Relaxed structures from a DFT study of MoOCl4 adsorbed on Mo(110) precovered with 10.7 H per nm²

They can include metastable forms and reference structures, such as a clean host or a free molecule. Learned potentials proposed many of the starting structures, and made any amorphous part.

A slab (Cl4H12Mo65O), relaxed in rev-vdW-DF2 with the first 32 atoms held:
82
Lattice="10.9074 0 0 -3.6358 10.2836 0 0 0 25" pbc="T T F"
Mo 0 0 6
Mo 2.727 0 6
Mo 5.454 0 6
Mo 8.181 0 6
Mo -0.909 2.571 6
Mo 1.818 2.571 6
Mo 4.545 2.571 6
Mo 7.272 2.571 6
Mo -1.818 5.142 6
Mo 0.909 5.142 6
Mo 3.636 5.142 6
Mo 6.363 5.142 6
Mo -2.727 7.713 6
Mo 0 7.713 6
Mo 2.727 7.713 6
Mo 5.454 7.713 6
Mo 0.909 1.285 8.226
Mo 3.636 1.285 8.226
Mo 6.363 1.285 8.226
Mo 9.089 1.285 8.226
Mo 0 3.856 8.226
Mo 2.727 3.856 8.226
Mo 5.454 3.856 8.226
Mo 8.181 3.856 8.226
Mo -0.909 6.427 8.226
Mo 1.818 6.427 8.226
Mo 4.545 6.427 8.226
Mo 7.272 6.427 8.226
Mo -1.818 8.998 8.226
Mo 0.909 8.998 8.226
Mo 3.636 8.998 8.226
Mo 6.363 8.998 8.226
Mo 2.752 0.004 10.447
Mo 1.824 2.566 10.438
Mo 4.555 2.557 10.447
Mo 0.913 5.145 10.447
Mo 5.47 0.002 10.457
Mo -0.901 2.563 10.457
Mo 7.275 2.564 10.465
Mo 3.651 5.129 10.452
Mo 6.35 5.107 10.451
Mo 9.077 5.139 10.471
Mo -2.722 7.711 10.486
Mo 0.006 7.734 10.464
Mo 2.734 7.714 10.456
Mo 5.472 7.706 10.48
Mo -3.608 10.256 10.483
Mo 4.57 10.266 10.465
Mo 0.995 1.269 12.637
Mo 3.72 1.28 12.611
Mo 9.151 1.274 12.635
Mo 0.099 3.795 12.639
Mo 2.766 3.824 12.616
Mo 1.809 6.385 12.632
Mo 3.663 8.975 12.634
Mo 6.437 1.272 12.661
Mo 5.537 3.834 12.694
Mo 8.295 3.814 12.685
Mo -0.892 6.356 12.651
Mo 4.53 6.41 12.652
Mo 7.232 6.37 12.655
Mo 0.928 8.933 12.696
Mo -1.76 8.978 12.702
Mo 6.434 8.966 12.779
H 7.694 0.335 13.743
H 5.015 0.384 13.696
H 10.481 0.445 13.69
H 2.275 0.532 13.746
H 4.054 2.925 13.709
H 0.418 5.508 13.748
H 3.055 5.466 13.721
H 2.251 8.047 13.726
H 4.868 8.035 13.707
H 1.35 2.924 13.756
H 6.8 2.894 13.751
H 9.56 2.888 13.751
O 8.597 5.525 13.98
Cl 5.686 5.478 14.631
Mo -2.487 7.372 14.771
Cl -0.451 8.727 14.929
Cl 6.684 8.836 15.427
Cl -1.954 6.507 16.87

A slab (Cl4H12Mo65O), relaxed in rev-vdW-DF2 with the first 32 atoms held:
82
Lattice="10.9074 0 0 -3.6358 10.2836 0 0 0 25" pbc="T T F"
Mo 0 0 6
Mo 2.727 0 6
Mo 5.454 0 6
Mo 8.181 0 6
Mo -0.909 2.571 6
Mo 1.818 2.571 6
Mo 4.545 2.571 6
Mo 7.272 2.571 6
Mo -1.818 5.142 6
Mo 0.909 5.142 6
Mo 3.636 5.142 6
Mo 6.363 5.142 6
Mo -2.727 7.713 6
Mo 0 7.713 6
Mo 2.727 7.713 6
Mo 5.454 7.713 6
Mo 0.909 1.285 8.226
Mo 3.636 1.285 8.226
Mo 6.363 1.285 8.226
Mo 9.089 1.285 8.226
Mo 0 3.856 8.226
Mo 2.727 3.856 8.226
Mo 5.454 3.856 8.226
Mo 8.181 3.856 8.226
Mo -0.909 6.427 8.226
Mo 1.818 6.427 8.226
Mo 4.545 6.427 8.226
Mo 7.272 6.427 8.226
Mo -1.818 8.998 8.226
Mo 0.909 8.998 8.226
Mo 3.636 8.998 8.226
Mo 6.363 8.998 8.226
Mo 2.75 0.003 10.435
Mo 7.302 2.545 10.44
Mo 6.351 5.107 10.444
Mo 5.469 0.004 10.459
Mo -0.901 2.572 10.462
Mo 1.81 2.561 10.468
Mo 4.554 2.564 10.461
Mo 3.626 5.131 10.472
Mo 9.081 5.145 10.475
Mo 0.912 5.151 10.47
Mo 0.015 7.734 10.461
Mo 2.734 7.713 10.466
Mo 5.445 7.7 10.466
Mo 8.179 7.714 10.472
Mo -3.615 10.265 10.471
Mo 4.569 10.266 10.459
Mo 0.96 1.28 12.616
Mo 3.709 1.264 12.604
Mo 9.141 1.292 12.636
Mo 0.074 3.791 12.63
Mo 5.504 3.776 12.575
Mo 7.227 6.385 12.596
Mo 3.678 8.983 12.626
Mo 6.438 1.268 12.659
Mo 8.212 3.833 12.719
Mo 2.789 3.88 12.736
Mo -0.919 6.394 12.693
Mo 1.773 6.366 12.682
Mo 4.61 6.454 12.689
Mo 0.932 8.908 12.703
Mo -1.764 8.999 12.669
Mo 6.487 9.056 12.742
H 4.256 4.774 13.583
H 5.017 0.36 13.677
H 2.28 0.519 13.695
H 4.013 2.789 13.732
H 1.333 2.891 13.728
H 2.279 8.009 13.727
H 4.95 8.191 13.686
H 7.691 0.345 13.758
H 6.743 2.947 13.771
H 9.544 2.894 13.751
H 0.346 5.507 13.767
O 8.574 5.533 13.939
H 2.441 5.237 14.029
Mo 8.138 7.503 14.687
Cl 5.953 6.275 14.937
Cl -0.53 8.685 14.891
Cl 6.931 9.561 15.209
Cl -2.381 6.851 16.915

A slab (Cl4H12Mo65O), relaxed in rev-vdW-DF2 with the first 32 atoms held:
82
Lattice="10.9074 0 0 -3.6358 10.2836 0 0 0 25" pbc="T T F"
Mo 0 0 6
Mo 2.727 0 6
Mo 5.454 0 6
Mo 8.181 0 6
Mo -0.909 2.571 6
Mo 1.818 2.571 6
Mo 4.545 2.571 6
Mo 7.272 2.571 6
Mo -1.818 5.142 6
Mo 0.909 5.142 6
Mo 3.636 5.142 6
Mo 6.363 5.142 6
Mo -2.727 7.713 6
Mo 0 7.713 6
Mo 2.727 7.713 6
Mo 5.454 7.713 6
Mo 0.909 1.285 8.226
Mo 3.636 1.285 8.226
Mo 6.363 1.285 8.226
Mo 9.089 1.285 8.226
Mo 0 3.856 8.226
Mo 2.727 3.856 8.226
Mo 5.454 3.856 8.226
Mo 8.181 3.856 8.226
Mo -0.909 6.427 8.226
Mo 1.818 6.427 8.226
Mo 4.545 6.427 8.226
Mo 7.272 6.427 8.226
Mo -1.818 8.998 8.226
Mo 0.909 8.998 8.226
Mo 3.636 8.998 8.226
Mo 6.363 8.998 8.226
Mo 7.298 2.583 10.446
Mo -1.805 5.14 10.449
Mo -0.002 7.686 10.416
Mo 2.726 7.692 10.45
Mo 1.833 10.251 10.446
Mo 8.186 0.016 10.479
Mo 10.895 0.006 10.49
Mo -0.895 2.579 10.467
Mo 1.814 2.569 10.453
Mo 4.563 2.559 10.458
Mo 0.912 5.144 10.459
Mo 3.655 5.13 10.465
Mo 6.358 5.138 10.478
Mo 5.446 7.722 10.489
Mo 8.171 7.715 10.467
Mo -0.9 10.275 10.463
Mo 6.371 1.261 12.617
Mo 2.749 3.82 12.626
Mo 1.802 6.403 12.568
Mo 7.319 6.4 12.622
Mo 3.638 8.909 12.648
Mo -1.73 8.954 12.611
Mo 3.607 1.245 12.659
Mo 9.049 1.212 12.749
Mo 1.022 1.323 12.685
Mo 0.037 3.826 12.654
Mo 8.195 3.811 12.669
Mo 5.494 3.879 12.701
Mo -0.857 6.429 12.658
Mo 0.937 9.004 12.68
Mo 6.42 9.026 12.707
Mo 4.557 6.369 12.76
H 5.982 7.338 13.623
H 7.866 7.958 13.606
H -2.966 9.988 13.605
H 4.055 2.918 13.692
H 9.552 2.941 13.71
H 3.006 5.433 13.693
H 8.588 5.477 13.709
H 1.277 3.04 13.805
H 0.388 5.525 13.751
H -0.506 8.112 13.792
O 5.002 0.305 13.921
H 2.297 1.045 14.007
H 5.317 5.24 14.02
Mo 7.215 0.141 14.697
Cl 6.765 2.876 14.694
Cl 9.604 0.188 15.02
Cl 3.798 7.947 14.995
Cl 6.267 0.324 16.837

A slab (Cl4H12Mo65O), relaxed in rev-vdW-DF2 with the first 32 atoms held:
82
Lattice="10.9074 0 0 -3.6358 10.2836 0 0 0 25" pbc="T T F"
Mo 0 0 6
Mo 2.727 0 6
Mo 5.454 0 6
Mo 8.181 0 6
Mo -0.909 2.571 6
Mo 1.818 2.571 6
Mo 4.545 2.571 6
Mo 7.272 2.571 6
Mo -1.818 5.142 6
Mo 0.909 5.142 6
Mo 3.636 5.142 6
Mo 6.363 5.142 6
Mo -2.727 7.713 6
Mo 0 7.713 6
Mo 2.727 7.713 6
Mo 5.454 7.713 6
Mo 0.909 1.285 8.226
Mo 3.636 1.285 8.226
Mo 6.363 1.285 8.226
Mo 9.089 1.285 8.226
Mo 0 3.856 8.226
Mo 2.727 3.856 8.226
Mo 5.454 3.856 8.226
Mo 8.181 3.856 8.226
Mo -0.909 6.427 8.226
Mo 1.818 6.427 8.226
Mo 4.545 6.427 8.226
Mo 7.272 6.427 8.226
Mo -1.818 8.998 8.226
Mo 0.909 8.998 8.226
Mo 3.636 8.998 8.226
Mo 6.363 8.998 8.226
Mo 2.747 0.01 10.44
Mo 3.634 5.129 10.447
Mo 6.356 5.112 10.443
Mo 5.464 0.013 10.472
Mo 1.812 2.564 10.456
Mo 4.558 2.562 10.455
Mo 7.295 2.565 10.467
Mo 9.999 2.566 10.473
Mo 9.086 5.146 10.492
Mo 0.905 5.151 10.45
Mo -2.727 7.718 10.472
Mo 0.011 7.73 10.463
Mo 2.731 7.7 10.453
Mo 5.452 7.697 10.458
Mo -3.612 10.265 10.46
Mo 4.568 10.266 10.473
Mo 0.971 1.28 12.618
Mo 3.711 1.281 12.62
Mo 9.166 1.295 12.626
Mo 0.119 3.824 12.636
Mo 5.491 3.829 12.594
Mo 1.823 6.368 12.643
Mo 7.234 6.404 12.58
Mo 3.678 8.986 12.628
Mo 6.403 1.172 12.707
Mo 2.801 3.847 12.651
Mo -0.918 6.381 12.696
Mo 4.569 6.415 12.693
Mo 0.89 8.894 12.675
Mo -1.791 9.004 12.666
Mo 8.194 3.81 12.791
Mo 6.448 9.067 12.758
H 4.918 0.383 13.741
H 2.276 0.54 13.726
H 7.847 2.035 13.72
H 1.361 2.926 13.739
H 4.088 2.936 13.729
H 9.707 2.907 13.708
H 2.256 8.004 13.679
H 4.916 8.144 13.692
H 0.409 5.498 13.76
H 3.088 5.497 13.769
O 8.577 5.554 13.947
H 6.716 3.544 13.963
H 3.466 10.277 13.981
Mo 8.066 7.499 14.691
Cl 5.882 6.177 14.895
Cl -0.595 8.629 14.888
Cl 6.804 9.505 15.238
Cl 8.427 6.822 16.919

A slab (Cl4H12Mo65O), relaxed in rev-vdW-DF2 with the first 32 atoms held:
82
Lattice="10.9074 0 0 -3.6358 10.2836 0 0 0 25" pbc="T T F"
Mo 0 0 6
Mo 2.727 0 6
Mo 5.454 0 6
Mo 8.181 0 6
Mo -0.909 2.571 6
Mo 1.818 2.571 6
Mo 4.545 2.571 6
Mo 7.272 2.571 6
Mo -1.818 5.142 6
Mo 0.909 5.142 6
Mo 3.636 5.142 6
Mo 6.363 5.142 6
Mo -2.727 7.713 6
Mo 0 7.713 6
Mo 2.727 7.713 6
Mo 5.454 7.713 6
Mo 0.909 1.285 8.226
Mo 3.636 1.285 8.226
Mo 6.363 1.285 8.226
Mo 9.089 1.285 8.226
Mo 0 3.856 8.226
Mo 2.727 3.856 8.226
Mo 5.454 3.856 8.226
Mo 8.181 3.856 8.226
Mo -0.909 6.427 8.226
Mo 1.818 6.427 8.226
Mo 4.545 6.427 8.226
Mo 7.272 6.427 8.226
Mo -1.818 8.998 8.226
Mo 0.909 8.998 8.226
Mo 3.636 8.998 8.226
Mo 6.363 8.998 8.226
Mo 2.752 0.005 10.447
Mo 1.824 2.566 10.439
Mo 4.555 2.557 10.447
Mo 0.913 5.145 10.447
Mo 5.47 0.002 10.458
Mo -0.901 2.564 10.457
Mo 7.275 2.564 10.465
Mo 3.652 5.129 10.452
Mo 6.35 5.107 10.451
Mo 9.077 5.139 10.471
Mo -2.721 7.711 10.486
Mo 0.006 7.734 10.464
Mo 2.734 7.714 10.456
Mo 5.472 7.707 10.479
Mo -3.608 10.256 10.483
Mo 4.57 10.266 10.465
Mo 0.995 1.269 12.637
Mo 3.721 1.281 12.611
Mo 9.152 1.274 12.636
Mo 0.1 3.795 12.639
Mo 2.767 3.825 12.617
Mo 1.81 6.386 12.632
Mo 3.664 8.975 12.634
Mo 6.438 1.272 12.661
Mo 5.538 3.834 12.695
Mo 8.296 3.814 12.686
Mo -0.89 6.356 12.651
Mo 4.531 6.411 12.654
Mo 7.233 6.371 12.654
Mo 0.929 8.934 12.696
Mo -1.76 8.979 12.702
Mo 6.435 8.965 12.778
H 7.695 0.336 13.744
H 5.016 0.383 13.696
H 10.483 0.445 13.691
H 2.275 0.531 13.745
H 4.055 2.927 13.71
H 0.419 5.508 13.748
H 3.056 5.467 13.721
H 2.251 8.048 13.726
H 4.868 8.036 13.709
H 1.351 2.923 13.756
H 6.801 2.896 13.751
H 9.562 2.888 13.752
O 8.599 5.524 13.977
Cl 5.687 5.481 14.633
Mo -2.486 7.373 14.77
Cl -0.451 8.729 14.929
Cl 6.685 8.832 15.43
Cl -1.939 6.505 16.864
